Relaxed structures from a DFT study of the gas-phase insertion SiH4 + GeH2 → GeH3SiH3

They can include metastable forms and fragments. Learned potentials proposed many of the starting structures.

The reactants' complex (1 Ge, 6 H and 1 Si atoms, singlet), relaxed in ωB97X-D3(BJ):
8
pbc="F F F"
Si 0.57 -0.753 -0.202
H -0.684 -1.272 -0.776
H 1.232 -1.825 0.588
H 0.454 0.292 0.944
H 1.514 -0.226 -1.209
Ge -0.671 1.706 0.685
H -0.54 1.393 -0.875
H -1.875 0.685 0.843
